Relaxed structures: P63/mmc Be(0001) on Pm-3m LaZn(111)

16 cells of Be(0001) on 3 of LaZn(111), with [2-1-10] along [1-21]; the film is strained by +1.2% and +1.2% in the plane and +0.1% along its normal. The learned potential PET-MAD placed the film on the substrate, for up to three pairs of terminations. DFT then relaxed up to 6 Å on each side of the interface, with the rest of the substrate held and the rest of the film rigid, and the same atoms of each slab alone.

The interface (Be96La18Zn18), relaxed in r2SCAN+rVV10:
132
Lattice="0 9.1523 0 -7.9261 -4.5761 0 0 0 35.84" pbc="T T F"
La -5.291 -0.012 6.732
La -2.649 4.564 6.732
La -0.007 9.14 6.732
Zn -5.29 3.041 7.625
Zn -0.006 3.041 7.625
Zn -2.648 7.617 7.625
La -2.644 1.522 8.741
La -5.286 6.099 8.741
La -0.002 6.099 8.741
Zn -5.287 -0.001 9.765
Zn -0.003 -0.001 9.765
Zn -2.645 4.576 9.765
La -2.649 -1.527 10.869
La -5.291 3.049 10.869
La -0.007 3.049 10.869
Zn -5.284 -3.051 11.918
Zn -2.642 1.525 11.918
Zn 0 6.101 11.918
La -5.284 0 12.996
La 0 0 12.996
La -2.642 4.576 12.996
Zn -0.211 2.978 14.144
Zn -5.263 3.275 14.137
Zn -2.488 7.508 14.095
La -5.31 -2.774 15.076
La -2.859 1.331 15.076
La -7.718 1.471 15.113
Zn -2.632 4.561 15.922
Zn -7.906 -4.563 16.09
Zn -5.3 0.004 17.07
La -0.471 2.941 17.527
La -5.125 3.516 17.52
La -2.309 7.27 17.509
Zn -5.418 -2.434 18.169
Zn -3.107 1.09 18.169
Zn -7.316 1.35 18.177
Be -4.557 -1.147 20.065
Be -6.617 -0.05 20.069
Be -0.674 1.143 20.148
Be -4.635 1.189 20.073
Be -2.614 2.333 20.103
Be -6.574 4.608 20.14
Be -2.625 4.572 20.053
Be -4.563 5.684 20.098
Be -0.69 5.699 20.111
Be -0.625 7.976 20.141
Be -6.638 -2.284 20.192
Be -2.605 -0.05 20.186
Be -6.553 2.332 20.194
Be -4.595 3.442 20.301
Be -0.66 3.428 20.305
Be -2.609 6.849 20.3
Be -5.257 0.004 21.897
Be -7.25 -3.423 21.979
Be -5.259 -2.285 21.956
Be -7.244 -1.135 22.008
Be -3.282 -1.144 22.003
Be -1.303 -0.004 21.977
Be -7.245 1.15 21.959
Be -3.281 1.153 21.957
Be -5.253 2.292 22.006
Be -1.308 2.283 22.014
Be -7.237 3.442 21.977
Be -3.261 3.44 21.988
Be -5.27 4.59 22.011
Be -1.309 4.598 21.989
Be -3.287 5.709 21.99
Be -1.284 6.87 22.015
Be -6.58 -2.283 23.776
Be -4.606 -1.137 23.76
Be -6.579 0.007 23.759
Be -2.623 0.006 23.774
Be -4.601 1.144 23.759
Be -0.638 1.15 23.773
Be -6.582 2.292 23.775
Be -2.626 2.288 23.772
Be -4.599 3.435 23.783
Be -0.636 3.438 23.786
Be -6.583 4.582 23.774
Be -2.618 4.579 23.762
Be -4.602 5.73 23.771
Be -0.633 5.724 23.771
Be -2.62 6.868 23.785
Be -0.638 8.011 23.773
Be -7.244 -3.429 25.564
Be -5.263 -2.285 25.564
Be -7.244 -1.141 25.564
Be -3.281 -1.141 25.564
Be -5.263 0.003 25.564
Be -1.3 0.003 25.564
Be -7.244 1.147 25.564
Be -3.281 1.147 25.564
Be -5.263 2.291 25.564
Be -1.3 2.291 25.564
Be -7.244 3.435 25.564
Be -3.281 3.435 25.564
Be -5.263 4.579 25.564
Be -1.3 4.579 25.564
Be -3.281 5.723 25.564
Be -1.3 6.867 25.564
Be -6.585 -2.285 27.348
Be -4.603 -1.141 27.348
Be -6.585 0.003 27.348
Be -2.621 0.003 27.348
Be -4.603 1.147 27.348
Be -0.64 1.147 27.348
Be -6.585 2.291 27.348
Be -2.621 2.291 27.348
Be -4.603 3.435 27.348
Be -0.64 3.435 27.348
Be -6.585 4.579 27.348
Be -2.621 4.579 27.348
Be -4.603 5.723 27.348
Be -0.64 5.723 27.348
Be -2.621 6.867 27.348
Be -0.64 8.011 27.348
Be -7.243 -3.429 29.174
Be -5.261 -2.285 29.174
Be -7.243 -1.141 29.174
Be -3.28 -1.141 29.174
Be -5.261 0.003 29.174
Be -1.298 0.003 29.174
Be -7.243 1.147 29.174
Be -3.28 1.147 29.174
Be -5.261 2.291 29.174
Be -1.298 2.291 29.174
Be -7.243 3.435 29.174
Be -3.28 3.435 29.174
Be -5.261 4.579 29.174
Be -1.298 4.579 29.174
Be -3.28 5.723 29.174
Be -1.298 6.867 29.174

The strained slab of P63/mmc Be(0001) alone (Be96), relaxed in r2SCAN+rVV10:
96
Lattice="0 9.1523 0 -7.9261 -4.5761 0 0 0 22.4" pbc="T T F"
Be -6.587 -2.292 6.67
Be -4.606 -1.148 6.67
Be -6.587 -0.004 6.67
Be -2.624 -0.004 6.67
Be -4.606 1.14 6.67
Be -0.643 1.14 6.67
Be -6.587 2.284 6.67
Be -2.624 2.284 6.67
Be -4.606 3.428 6.67
Be -0.642 3.428 6.67
Be -6.587 4.572 6.67
Be -2.624 4.572 6.67
Be -4.606 5.716 6.67
Be -0.642 5.716 6.67
Be -2.624 6.86 6.67
Be -0.642 8.004 6.67
Be -7.25 -3.438 8.503
Be -5.268 -2.294 8.503
Be -3.286 -1.15 8.503
Be -7.249 -1.15 8.503
Be -5.268 -0.006 8.503
Be -1.305 -0.006 8.503
Be -7.249 1.138 8.503
Be -3.286 1.138 8.503
Be -5.268 2.282 8.503
Be -1.305 2.282 8.503
Be -7.249 3.426 8.503
Be -3.286 3.426 8.503
Be -5.268 4.57 8.503
Be -1.305 4.57 8.503
Be -3.286 5.715 8.503
Be -1.305 6.858 8.503
Be -6.582 -2.281 10.297
Be -4.6 -1.137 10.298
Be -6.582 0.007 10.298
Be -2.619 0.007 10.298
Be -4.6 1.151 10.298
Be -0.637 1.151 10.298
Be -6.582 2.295 10.297
Be -2.619 2.295 10.298
Be -4.6 3.439 10.298
Be -0.637 3.439 10.298
Be -6.582 4.583 10.298
Be -2.619 4.583 10.297
Be -4.6 5.727 10.297
Be -0.637 5.727 10.298
Be -2.619 6.871 10.298
Be -0.637 8.015 10.298
Be -7.247 -3.432 12.088
Be -5.266 -2.288 12.088
Be -7.247 -1.144 12.088
Be -3.284 -1.144 12.088
Be -5.266 0 12.088
Be -1.302 0 12.088
Be -7.247 1.144 12.088
Be -3.284 1.144 12.088
Be -5.266 2.288 12.088
Be -1.302 2.288 12.088
Be -7.247 3.432 12.088
Be -3.284 3.432 12.088
Be -5.266 4.576 12.088
Be -1.302 4.576 12.088
Be -3.284 5.72 12.088
Be -1.302 6.864 12.088
Be -6.587 -2.288 13.873
Be -4.606 -1.144 13.873
Be -6.587 0 13.873
Be -2.624 0 13.873
Be -4.606 1.145 13.873
Be -0.643 1.145 13.873
Be -6.587 2.288 13.873
Be -2.624 2.288 13.873
Be -4.606 3.433 13.873
Be -0.643 3.432 13.873
Be -6.587 4.577 13.873
Be -2.624 4.577 13.873
Be -4.606 5.721 13.873
Be -0.643 5.721 13.873
Be -2.624 6.865 13.873
Be -0.643 8.009 13.873
Be -7.246 -3.431 15.699
Be -5.264 -2.287 15.699
Be -7.246 -1.143 15.699
Be -3.283 -1.143 15.699
Be -5.264 0.001 15.699
Be -1.301 0.001 15.699
Be -7.246 1.145 15.699
Be -3.283 1.145 15.699
Be -5.264 2.289 15.699
Be -1.301 2.289 15.699
Be -7.246 3.433 15.699
Be -3.283 3.433 15.699
Be -5.264 4.577 15.699
Be -1.301 4.577 15.699
Be -3.283 5.721 15.699
Be -1.301 6.865 15.699

The interface (Be96La18Zn18), relaxed in r2SCAN+rVV10:
132
Lattice="0 9.1523 0 -7.9261 -4.5761 0 0 0 38.4" pbc="T T F"
Zn -5.291 3.044 7.691
Zn -0.006 3.044 7.691
Zn -2.648 7.62 7.691
La -2.648 1.517 8.244
La -5.29 6.093 8.244
La -0.006 6.093 8.244
Zn -5.291 -0.008 9.286
Zn -2.649 4.568 9.286
Zn -0.007 9.145 9.286
La -2.648 -1.528 10.593
La -5.29 3.049 10.593
La -0.006 3.049 10.593
Zn -5.285 -3.049 11.507
Zn -2.643 1.527 11.507
Zn 0 6.103 11.507
La -5.284 0 12.627
La 0 0 12.627
La -2.642 4.576 12.627
Zn -2.642 -1.525 13.705
Zn -5.284 3.051 13.705
Zn 0 3.051 13.705
La -5.305 -3.041 14.719
La -2.665 1.541 14.736
La -0.025 6.121 14.727
Zn -5.311 0.006 15.854
Zn -0.01 0.012 15.861
Zn -2.673 4.61 15.862
La -2.651 -1.5 16.819
La -5.287 3.048 16.814
La -0.016 3.06 16.815
Zn -5.267 6.097 17.843
Zn -7.925 1.525 17.853
Zn -2.619 1.529 17.88
La -5.375 -0.024 19.142
La -7.888 -4.528 19.161
La -2.6 4.579 19.154
Be -5.872 -2.485 21.603
Be -7.84 -1.341 21.579
Be -7.839 0.932 21.581
Be -1.886 2.104 21.608
Be -3.888 -1.333 21.688
Be -1.876 -0.196 21.708
Be -3.894 0.932 21.738
Be -5.872 2.08 21.676
Be -3.873 3.235 21.718
Be -5.857 4.378 21.693
Be -1.903 6.65 21.661
Be -7.847 -3.628 21.839
Be -7.842 3.244 21.797
Be -1.889 4.379 21.848
Be -3.867 5.516 21.764
Be -5.869 -0.205 21.857
Be -4.537 -2.477 23.534
Be -2.552 -1.333 23.519
Be -2.551 0.955 23.518
Be -4.542 2.098 23.541
Be -0.572 6.662 23.529
Be -6.512 -3.629 23.568
Be -6.526 -1.345 23.565
Be -4.537 -0.19 23.589
Be -0.571 -0.193 23.596
Be -6.518 0.959 23.574
Be -0.577 2.106 23.554
Be -6.509 3.239 23.555
Be -2.559 3.238 23.582
Be -4.533 4.387 23.559
Be -0.559 4.377 23.562
Be -2.556 5.53 23.591
Be -5.851 -2.479 25.344
Be -7.834 -1.331 25.346
Be -3.873 -1.335 25.35
Be -7.836 0.955 25.345
Be -1.889 2.107 25.346
Be -1.89 6.675 25.345
Be -7.83 -3.617 25.369
Be -5.856 -0.188 25.373
Be -1.89 -0.186 25.351
Be -3.875 0.959 25.354
Be -5.854 2.096 25.352
Be -7.831 3.243 25.362
Be -3.875 3.251 25.353
Be -5.853 4.386 25.353
Be -1.892 4.387 25.371
Be -3.876 5.53 25.357
Be -6.514 -3.619 27.147
Be -4.532 -2.475 27.147
Be -6.514 -1.331 27.147
Be -2.551 -1.331 27.147
Be -4.532 -0.187 27.147
Be -0.569 -0.187 27.147
Be -6.514 0.957 27.147
Be -2.551 0.957 27.147
Be -4.532 2.101 27.147
Be -0.569 2.101 27.147
Be -6.514 3.245 27.147
Be -2.551 3.245 27.147
Be -4.532 4.389 27.147
Be -0.569 4.389 27.147
Be -2.551 5.533 27.147
Be -0.569 6.677 27.147
Be -7.836 -3.619 28.931
Be -5.854 -2.475 28.931
Be -7.836 -1.331 28.931
Be -3.873 -1.331 28.931
Be -5.854 -0.187 28.931
Be -1.891 -0.187 28.931
Be -7.836 0.957 28.931
Be -3.873 0.957 28.931
Be -5.854 2.101 28.931
Be -1.891 2.101 28.931
Be -7.836 3.245 28.931
Be -3.873 3.245 28.931
Be -5.854 4.389 28.931
Be -1.891 4.389 28.931
Be -3.873 5.533 28.931
Be -1.891 6.677 28.931
Be -6.513 -3.619 30.758
Be -4.531 -2.475 30.758
Be -6.513 -1.331 30.758
Be -2.55 -1.331 30.758
Be -4.531 -0.187 30.758
Be -0.568 -0.187 30.758
Be -6.513 0.957 30.758
Be -2.55 0.957 30.758
Be -4.531 2.101 30.758
Be -0.568 2.101 30.758
Be -6.513 3.245 30.758
Be -2.55 3.246 30.758
Be -4.531 4.389 30.758
Be -0.568 4.389 30.758
Be -2.55 5.533 30.758
Be -0.568 6.678 30.758
